Relaxed structures: P6/mmm TiB2(0001) on Fm-3m TaN(100)

6 cells of TiB2(0001) on 5 of TaN(100), with [11-20] along [011]; the film is strained by +2.5% and −1.3% in the plane and +0.0% along its normal. The learned potential PET-MAD placed the film on the substrate, for up to three pairs of terminations. DFT then relaxed up to 6 Å on each side of the interface, with the rest of the substrate held and the rest of the film rigid, and the same atoms of each slab alone.

The interface (48 B, 30 N, 30 Ta and 24 Ti atoms), relaxed in r2SCAN+rVV10:
132
Lattice="3.1032 0 0 0 15.5158 0 0 0 38.4" pbc="T T F"
N 2.826 3.003 6.738
N 2.826 6.106 6.738
N 2.826 9.209 6.738
N 2.826 12.312 6.738
N 2.826 15.415 6.738
Ta 1.272 1.448 7.099
Ta 1.272 4.551 7.099
Ta 1.272 7.654 7.099
Ta 1.272 10.757 7.099
Ta 1.272 13.86 7.099
Ta 2.865 3.025 9.025
Ta 2.865 6.128 9.025
Ta 2.865 9.231 9.025
Ta 2.865 12.334 9.025
Ta 2.865 15.437 9.025
N 1.314 1.476 9.276
N 1.314 4.58 9.276
N 1.314 7.683 9.276
N 1.314 10.786 9.276
N 1.314 13.889 9.276
N 2.802 3.011 11.28
N 2.802 6.114 11.28
N 2.802 9.217 11.28
N 2.802 12.32 11.28
N 2.802 15.423 11.28
Ta 1.259 1.462 11.491
Ta 1.259 4.565 11.491
Ta 1.259 7.668 11.491
Ta 1.259 10.771 11.491
Ta 1.259 13.874 11.491
Ta 0.012 3.129 13.474
Ta 0.023 6.175 13.475
Ta 0.024 9.205 13.484
Ta 0.014 12.316 13.471
Ta 0.014 15.464 13.472
N 1.553 1.54 13.707
N 1.558 13.899 13.706
N 1.56 4.637 13.808
N 1.561 7.7 13.831
N 1.565 10.761 13.757
N 3.08 6.148 15.655
N 3.047 12.396 15.652
N 3.058 3.06 15.768
N 3.063 9.245 15.791
N 3.04 15.467 15.754
Ta 1.468 1.49 15.878
Ta 1.515 4.679 16.039
Ta 1.475 10.859 15.961
Ta 1.484 13.906 15.954
Ta 1.517 7.614 16.053
Ta 3.057 12.181 17.865
N 1.506 1.558 17.987
Ta 3.064 3.192 18.004
Ta 3.095 9.105 18.04
Ta 3.057 15.368 17.999
N 1.522 10.678 18.229
Ta 3.062 6.141 18.336
N 1.505 4.456 19.148
N 1.506 7.77 19.171
N 1.499 14.798 19.316
Ti 1.498 1.073 20.315
Ti 1.497 11.145 20.321
Ti 3.051 13.877 20.378
Ti 3.048 3.764 20.636
Ti 3.044 8.456 20.644
Ti 1.497 6.105 20.693
B 3.047 0.091 21.997
B 3.047 1.833 22.032
B 3.045 10.394 22.018
B 3.047 12.124 21.99
B 1.495 12.983 21.986
B 1.495 2.682 22.07
B 1.494 9.539 22.074
B 1.496 14.744 22.069
B 1.495 4.405 22.239
B 3.046 5.254 22.243
B 3.046 6.966 22.243
B 1.493 7.818 22.242
Ti 1.494 0.938 23.677
Ti 3.046 3.501 23.747
Ti 3.045 8.723 23.746
Ti 1.494 11.285 23.672
Ti 3.046 13.863 23.677
Ti 1.494 6.111 23.794
B 3.045 0.073 25.323
B 3.045 1.804 25.324
B 1.494 2.659 25.323
B 1.493 4.39 25.324
B 3.045 5.245 25.323
B 3.045 6.976 25.324
B 1.494 7.831 25.323
B 1.493 9.562 25.324
B 3.045 10.417 25.323
B 3.045 12.148 25.324
B 1.494 13.003 25.323
B 1.493 14.734 25.324
Ti 1.493 0.939 26.934
Ti 3.045 3.525 26.934
Ti 1.493 6.111 26.934
Ti 3.045 8.697 26.934
Ti 1.493 11.283 26.934
Ti 3.045 13.868 26.934
B 3.045 0.073 28.534
B 3.045 1.802 28.535
B 1.493 2.659 28.534
B 1.493 4.387 28.535
B 3.045 5.245 28.534
B 3.045 6.973 28.535
B 1.493 7.831 28.534
B 1.493 9.559 28.535
B 3.045 10.417 28.534
B 3.045 12.145 28.535
B 1.493 13.003 28.534
B 1.493 14.731 28.535
Ti 1.492 0.937 30.169
Ti 3.044 3.523 30.169
Ti 1.492 6.109 30.169
Ti 3.044 8.695 30.169
Ti 1.492 11.281 30.169
Ti 3.044 13.867 30.169
B 3.044 0.076 31.655
B 3.042 1.797 31.656
B 1.493 2.662 31.655
B 1.491 4.383 31.656
B 3.044 5.248 31.655
B 3.042 6.969 31.656
B 1.493 7.834 31.655
B 1.491 9.555 31.656
B 3.044 10.42 31.655
B 3.042 12.14 31.656
B 1.493 13.006 31.655
B 1.491 14.726 31.656

The strained slab of P6/mmm TiB2(0001) alone (48 B and 24 Ti atoms), relaxed in r2SCAN+rVV10:
72
Lattice="3.1032 0 0 0 15.5158 0 0 0 25.6" pbc="T T F"
Ti 1.359 0.944 7.278
Ti 2.91 3.529 7.278
Ti 1.359 6.116 7.278
Ti 2.91 8.701 7.278
Ti 1.359 11.288 7.278
Ti 2.91 13.873 7.278
B 2.91 0.078 8.804
B 2.91 1.809 8.805
B 1.359 2.665 8.805
B 1.359 4.396 8.804
B 2.91 5.25 8.804
B 2.91 6.981 8.805
B 1.359 7.836 8.805
B 1.359 9.567 8.804
B 2.91 10.422 8.804
B 2.91 12.153 8.805
B 1.359 13.008 8.805
B 1.359 14.739 8.804
Ti 1.359 0.944 10.418
Ti 2.91 3.53 10.418
Ti 1.359 6.116 10.418
Ti 2.91 8.702 10.418
Ti 1.359 11.288 10.418
Ti 2.91 13.874 10.418
B 2.911 0.078 12.025
B 2.91 1.809 12.026
B 1.359 2.664 12.025
B 1.359 4.395 12.026
B 2.911 5.25 12.025
B 2.91 6.981 12.026
B 1.359 7.836 12.025
B 1.359 9.567 12.026
B 2.911 10.422 12.025
B 2.91 12.153 12.026
B 1.359 13.008 12.025
B 1.359 14.739 12.026
Ti 1.359 0.944 13.636
Ti 2.91 3.53 13.636
Ti 1.359 6.116 13.636
Ti 2.91 8.702 13.636
Ti 1.359 11.288 13.636
Ti 2.91 13.874 13.636
B 2.91 0.079 15.235
B 2.91 1.807 15.236
B 1.359 2.665 15.235
B 1.359 4.393 15.236
B 2.91 5.251 15.235
B 2.91 6.979 15.236
B 1.359 7.837 15.235
B 1.359 9.565 15.236
B 2.91 10.423 15.235
B 2.91 12.151 15.236
B 1.359 13.009 15.235
B 1.359 14.737 15.236
Ti 1.358 0.942 16.871
Ti 2.909 3.528 16.871
Ti 1.358 6.114 16.871
Ti 2.909 8.7 16.871
Ti 1.358 11.286 16.871
Ti 2.909 13.872 16.871
B 2.91 0.081 18.357
B 2.908 1.802 18.358
B 1.358 2.667 18.357
B 1.356 4.388 18.358
B 2.91 5.253 18.357
B 2.908 6.974 18.358
B 1.358 7.839 18.357
B 1.356 9.56 18.358
B 2.91 10.425 18.357
B 2.908 12.146 18.358
B 1.358 13.011 18.357
B 1.356 14.732 18.358

The interface (48 B, 30 N, 30 Ta and 24 Ti atoms), relaxed in r2SCAN+rVV10:
132
Lattice="3.1032 0 0 0 15.5158 0 0 0 38.4" pbc="T T F"
N 2.826 3.003 6.642
N 2.826 6.106 6.642
N 2.826 9.209 6.642
N 2.826 12.312 6.642
N 2.826 15.415 6.642
Ta 1.272 1.448 7.003
Ta 1.272 4.551 7.003
Ta 1.272 7.654 7.003
Ta 1.272 10.757 7.003
Ta 1.272 13.86 7.003
Ta 2.865 3.025 8.929
Ta 2.865 6.128 8.929
Ta 2.865 9.231 8.929
Ta 2.865 12.334 8.929
Ta 2.865 15.437 8.929
N 1.314 1.476 9.18
N 1.314 4.58 9.18
N 1.314 7.683 9.18
N 1.314 10.786 9.18
N 1.314 13.889 9.18
N 2.802 3.011 11.183
N 2.802 6.114 11.183
N 2.802 9.217 11.183
N 2.802 12.32 11.183
N 2.802 15.423 11.183
Ta 1.259 1.462 11.395
Ta 1.259 4.565 11.395
Ta 1.259 7.668 11.395
Ta 1.259 10.771 11.395
Ta 1.259 13.874 11.395
Ta 3.076 0.152 13.369
Ta 0.001 3.21 13.369
Ta 3.065 6.33 13.378
Ta 3.034 9.374 13.441
Ta 3.03 12.567 13.401
N 1.539 1.676 13.609
N 1.526 4.777 13.611
N 1.483 10.955 13.615
N 1.505 14.123 13.583
N 1.498 7.839 13.656
N 3.018 0.157 15.568
N 2.992 3.156 15.637
N 3.038 6.255 15.595
N 3.023 12.468 15.611
Ta 1.417 1.646 15.834
Ta 1.459 4.634 15.813
N 3.014 9.293 15.757
Ta 1.427 10.799 15.764
Ta 1.47 14.088 15.777
Ta 1.476 7.735 16.087
Ta 3.024 12.965 17.746
N 1.489 11.24 17.761
N 1.501 1.582 17.894
Ta 3.045 3.118 17.929
N 1.488 4.67 17.874
N 1.492 7.274 17.896
N 1.481 14.427 17.917
Ta 3.043 5.976 18.786
Ta 3.057 0.264 18.852
Ta 3.045 10.568 19.14
B 3.05 2.071 20.416
B 3.049 3.841 20.401
B 3.046 12.384 20.439
B 3.048 14.119 20.515
B 1.498 1.184 20.582
B 1.498 4.687 20.593
B 1.496 6.393 20.643
B 1.494 11.498 20.647
B 1.498 14.982 20.613
B 3.047 7.228 20.682
B 3.047 8.907 20.66
B 1.495 9.724 20.651
Ti 1.497 2.919 22.102
Ti 1.496 13.257 22.149
Ti 3.049 0.336 22.162
Ti 3.049 5.481 22.182
Ti 1.496 8.073 22.237
Ti 3.047 10.665 22.209
B 1.497 1.196 23.76
B 3.049 2.047 23.756
B 3.049 3.769 23.758
B 1.497 4.621 23.77
B 1.497 6.349 23.793
B 3.048 7.21 23.804
B 3.048 8.942 23.798
B 1.496 9.805 23.799
B 1.496 11.541 23.791
B 3.048 12.397 23.765
B 3.048 14.123 23.771
B 1.497 14.979 23.764
Ti 3.048 0.324 25.375
Ti 1.497 2.91 25.375
Ti 3.048 5.496 25.375
Ti 1.497 8.082 25.375
Ti 3.048 10.668 25.375
Ti 1.497 13.254 25.375
B 1.496 1.189 26.985
B 3.048 2.044 26.984
B 3.048 3.775 26.985
B 1.497 4.63 26.984
B 1.496 6.361 26.985
B 3.048 7.216 26.984
B 3.048 8.947 26.985
B 1.497 9.802 26.984
B 1.496 11.533 26.985
B 3.048 12.388 26.984
B 3.048 14.119 26.985
B 1.497 14.974 26.984
Ti 3.048 0.324 28.577
Ti 1.496 2.909 28.577
Ti 3.048 5.495 28.577
Ti 1.496 8.082 28.577
Ti 3.048 10.667 28.577
Ti 1.496 13.253 28.577
B 1.494 1.189 30.204
B 3.046 2.042 30.203
B 3.046 3.775 30.204
B 1.494 4.628 30.203
B 1.494 6.361 30.204
B 3.046 7.214 30.203
B 3.046 8.947 30.204
B 1.494 9.8 30.203
B 1.494 11.533 30.204
B 3.046 12.386 30.203
B 3.046 14.118 30.204
B 1.494 14.972 30.203
Ti 3.046 0.323 31.767
Ti 1.494 2.909 31.767
Ti 3.046 5.495 31.767
Ti 1.494 8.081 31.767
Ti 3.046 10.667 31.767
Ti 1.494 13.253 31.767

The strained slab of P6/mmm TiB2(0001) alone (48 B and 24 Ti atoms), relaxed in r2SCAN+rVV10:
72
Lattice="3.1032 0 0 0 15.5158 0 0 0 25.6" pbc="T T F"
B 1.357 0.735 7.222
B 2.909 1.609 7.222
B 2.908 3.321 7.222
B 1.357 4.196 7.223
B 1.357 5.907 7.222
B 2.909 6.781 7.222
B 2.908 8.493 7.222
B 1.357 9.367 7.222
B 1.357 11.079 7.222
B 2.909 11.954 7.222
B 2.908 13.665 7.222
B 1.357 14.539 7.223
Ti 1.357 2.466 8.713
Ti 2.909 5.051 8.713
Ti 1.357 7.637 8.713
Ti 2.909 10.223 8.713
Ti 1.357 12.809 8.713
Ti 2.909 15.395 8.713
B 1.357 0.745 10.359
B 2.909 1.6 10.359
B 2.909 3.331 10.359
B 1.357 4.186 10.359
B 1.357 5.917 10.359
B 2.909 6.772 10.359
B 2.909 8.503 10.359
B 1.357 9.358 10.359
B 1.357 11.089 10.359
B 2.909 11.944 10.359
B 2.909 13.675 10.359
B 1.357 14.53 10.359
Ti 1.357 2.466 11.965
Ti 2.909 5.052 11.965
Ti 1.357 7.638 11.965
Ti 2.909 10.224 11.965
Ti 1.357 12.81 11.965
Ti 2.909 15.396 11.965
B 1.357 0.745 13.575
B 2.909 1.6 13.575
B 2.908 3.331 13.575
B 1.357 4.186 13.575
B 1.357 5.917 13.575
B 2.909 6.772 13.575
B 2.908 8.503 13.575
B 1.357 9.358 13.575
B 1.357 11.089 13.575
B 2.909 11.944 13.575
B 2.908 13.675 13.575
B 1.357 14.53 13.575
Ti 1.356 2.466 15.167
Ti 2.908 5.052 15.167
Ti 1.356 7.638 15.167
Ti 2.908 10.223 15.167
Ti 1.356 12.809 15.167
Ti 2.908 15.396 15.167
B 1.355 0.745 16.794
B 2.906 1.599 16.793
B 2.906 3.331 16.794
B 1.355 4.185 16.793
B 1.355 5.917 16.794
B 2.906 6.77 16.793
B 2.906 8.503 16.794
B 1.355 9.357 16.793
B 1.355 11.089 16.794
B 2.906 11.942 16.793
B 2.906 13.675 16.794
B 1.355 14.528 16.793
Ti 1.355 2.465 18.358
Ti 2.906 5.051 18.358
Ti 1.355 7.637 18.358
Ti 2.906 10.223 18.358
Ti 1.355 12.809 18.358
Ti 2.906 15.395 18.358
